Relaxed structures: Fm-3m CrN(100) on I4mm Pb2ZrTiO6(110) [perovskite (100)]

2 cells of CrN(100) on 1 of Pb2ZrTiO6(110), with [01-1] along [1-11]; the film is strained by +0.7% and −3.9% in the plane and +1.8% along its normal. The learned potential PET-MAD placed the film on the substrate, for up to three pairs of terminations. DFT then relaxed up to 6 Å on each side of the interface, with the rest of the substrate held and the rest of the film rigid, and the same atoms of each slab alone.

The interface (44 Cr, 44 N, 30 O, 10 Pb, 5 Ti and 5 Zr atoms), relaxed in r2SCAN+rVV10:
138
Lattice="5.7721 0 0 -0.1768 5.7694 0 0 0 56" pbc="T T F"
Pb 1.295 1.424 7.383
O 4.802 1.561 7.354
O 1.714 3.699 7.483
Pb 4.099 3.858 7.453
O -0.028 5.157 9.244
Zr 4.496 1.129 9.348
Ti 1.473 4.09 9.305
O 2.815 5.531 9.272
O 0.628 2.261 9.448
O 3.434 2.858 9.403
O 1.745 3.916 11.316
O 4.719 1.111 11.437
Pb 4.185 4.093 11.409
Pb 1.432 1.33 11.462
Ti 4.495 1.239 13.394
O 0.276 2.449 13.394
O 3.178 2.515 13.394
Zr 1.508 4.136 13.394
O 3.156 5.418 13.394
O 0.105 5.496 13.394
O 4.691 1.049 15.345
Pb 1.448 1.395 15.404
Pb 4.246 4.279 15.404
O 1.716 3.934 15.462
Zr 4.482 1.251 17.413
O 0.358 2.534 17.413
O 3.08 2.611 17.413
Ti 1.52 4.124 17.413
O 3.074 5.334 17.413
O 0.204 5.4 17.413
Pb 1.448 1.395 19.422
O 1.716 3.934 19.363
Pb 4.246 4.279 19.422
O 4.691 1.049 19.481
Ti 4.504 1.274 21.414
O 0.329 2.385 21.41
O 3.245 2.594 21.436
Zr 1.518 4.13 21.439
O 3.084 5.486 21.435
O -0.003 5.373 21.465
O 4.659 1.071 23.363
Pb 4.358 4.358 23.355
O 1.627 3.927 23.509
Pb 1.513 1.455 23.62
Zr 4.476 1.27 25.404
O 0.245 2.652 25.477
O 2.993 2.66 25.494
Ti 1.518 4.166 25.457
O 0.131 5.483 25.47
O 2.937 5.466 25.474
N 1.553 4.08 27.516
N 4.529 1.192 27.578
Cr 0.167 2.629 27.57
Cr 3.018 2.64 27.563
Cr 0.065 5.512 27.557
Cr 2.946 5.506 27.571
N 1.645 1.184 27.655
N 4.443 4.069 27.65
Cr 1.748 1.187 29.641
N 0.267 2.637 29.629
N 3.148 2.629 29.637
Cr 4.545 4.072 29.638
N 0.177 5.511 29.63
N 3.063 5.519 29.629
Cr 4.638 1.189 29.653
Cr 1.662 4.074 29.658
N 4.749 1.192 31.722
Cr 0.375 2.633 31.73
Cr 3.262 2.635 31.726
N 1.775 4.077 31.711
Cr 0.286 5.52 31.727
Cr 3.174 5.518 31.731
N 1.861 1.192 31.76
N 4.659 4.077 31.759
Cr 1.968 1.195 33.806
Cr 4.854 1.195 33.806
N 0.481 2.637 33.806
N 3.367 2.637 33.806
Cr 1.88 4.079 33.806
Cr 4.766 4.079 33.806
N 0.393 5.522 33.806
N 3.279 5.522 33.806
N 2.073 1.195 35.915
N 4.959 1.195 35.915
Cr 0.586 2.637 35.915
Cr 3.472 2.637 35.915
N 1.984 4.079 35.915
N 4.87 4.079 35.915
Cr 0.497 5.522 35.915
Cr 3.383 5.522 35.915
Cr 2.177 1.195 38.024
Cr 5.063 1.195 38.024
N 0.69 2.637 38.024
N 3.576 2.637 38.024
Cr 2.089 4.079 38.024
Cr 4.975 4.079 38.024
N 0.602 5.522 38.024
N 3.488 5.522 38.024
N 2.282 1.195 40.133
N 5.168 1.195 40.133
Cr 0.795 2.637 40.133
Cr 3.681 2.637 40.133
N 2.193 4.079 40.133
N 5.079 4.079 40.133
Cr 0.706 5.522 40.133
Cr 3.592 5.522 40.133
Cr 2.386 1.195 42.242
Cr 5.272 1.195 42.242
N 0.899 2.637 42.242
N 3.785 2.637 42.242
Cr 2.298 4.079 42.242
Cr 5.184 4.079 42.242
N 0.811 5.522 42.242
N 3.697 5.522 42.242
N 2.491 1.195 44.352
N 5.377 1.195 44.352
Cr 1.004 2.637 44.352
Cr 3.89 2.637 44.352
N 2.402 4.079 44.352
N 5.288 4.079 44.352
Cr 0.915 5.522 44.352
Cr 3.801 5.522 44.352
Cr 2.595 1.195 46.461
Cr 5.481 1.195 46.461
N 1.108 2.637 46.461
N 3.994 2.637 46.461
Cr 2.507 4.079 46.461
Cr 5.393 4.079 46.461
N 1.02 5.522 46.461
N 3.906 5.522 46.461
N 2.7 1.195 48.57
N 5.586 1.195 48.57
Cr 1.213 2.637 48.57
Cr 4.099 2.637 48.57
N 2.612 4.079 48.57
N 5.498 4.079 48.57
Cr 1.124 5.522 48.57
Cr 4.01 5.522 48.57

The strained slab of Fm-3m CrN(100) alone (44 Cr and 44 N atoms), relaxed in r2SCAN+rVV10:
88
Lattice="5.7721 0 0 -0.1768 5.7694 0 0 0 34.56" pbc="T T F"
N 1.641 1.197 6.836
N 4.527 1.197 6.836
N 1.553 4.082 6.836
N 4.439 4.082 6.836
Cr 0.132 2.646 6.894
Cr 3.018 2.646 6.894
Cr 0.044 5.53 6.894
Cr 2.93 5.53 6.894
Cr 1.737 1.2 8.905
Cr 4.623 1.2 8.905
N 0.274 2.641 8.881
N 3.16 2.641 8.88
Cr 1.649 4.085 8.905
Cr 4.535 4.085 8.905
N 0.186 5.525 8.881
N 3.072 5.525 8.881
N 1.85 1.2 10.99
N 4.736 1.2 10.99
Cr 0.358 2.643 10.993
Cr 3.244 2.643 10.993
N 1.761 4.085 10.99
N 4.647 4.085 10.99
Cr 0.27 5.528 10.993
Cr 3.156 5.528 10.993
Cr 1.956 1.202 13.062
Cr 4.842 1.202 13.062
N 0.469 2.644 13.062
N 3.355 2.644 13.062
Cr 1.868 4.086 13.062
Cr 4.754 4.086 13.062
N 0.381 5.529 13.062
N 3.267 5.529 13.062
N 2.061 1.202 15.171
N 4.947 1.202 15.171
Cr 0.574 2.644 15.171
Cr 3.46 2.644 15.171
N 1.972 4.086 15.171
N 4.858 4.086 15.171
Cr 0.485 5.529 15.171
Cr 3.371 5.529 15.171
Cr 2.165 1.202 17.28
Cr 5.051 1.202 17.28
N 0.678 2.644 17.28
N 3.564 2.644 17.28
Cr 2.077 4.086 17.28
Cr 4.963 4.086 17.28
N 0.59 5.529 17.28
N 3.476 5.529 17.28
N 2.27 1.202 19.389
N 5.156 1.202 19.389
Cr 0.783 2.644 19.389
Cr 3.669 2.644 19.389
N 2.181 4.086 19.389
N 5.067 4.086 19.389
Cr 0.694 5.529 19.389
Cr 3.58 5.529 19.389
Cr 2.374 1.202 21.498
Cr 5.26 1.202 21.498
N 0.887 2.644 21.498
N 3.773 2.644 21.498
Cr 2.286 4.086 21.498
Cr 5.172 4.086 21.498
N 0.799 5.529 21.498
N 3.685 5.529 21.498
N 2.479 1.202 23.608
N 5.365 1.202 23.608
Cr 0.992 2.644 23.608
Cr 3.878 2.644 23.608
N 2.39 4.086 23.608
N 5.277 4.086 23.608
Cr 0.903 5.529 23.608
Cr 3.789 5.529 23.608
Cr 2.583 1.202 25.717
Cr 5.469 1.202 25.717
N 1.096 2.644 25.717
N 3.982 2.644 25.717
Cr 2.495 4.086 25.717
Cr 5.381 4.086 25.717
N 1.008 5.529 25.717
N 3.894 5.529 25.717
N 2.688 1.202 27.826
N 5.574 1.202 27.826
Cr 1.201 2.644 27.826
Cr 4.087 2.644 27.826
N 2.6 4.086 27.826
N 5.486 4.086 27.826
Cr 1.112 5.529 27.826
Cr 3.998 5.529 27.826
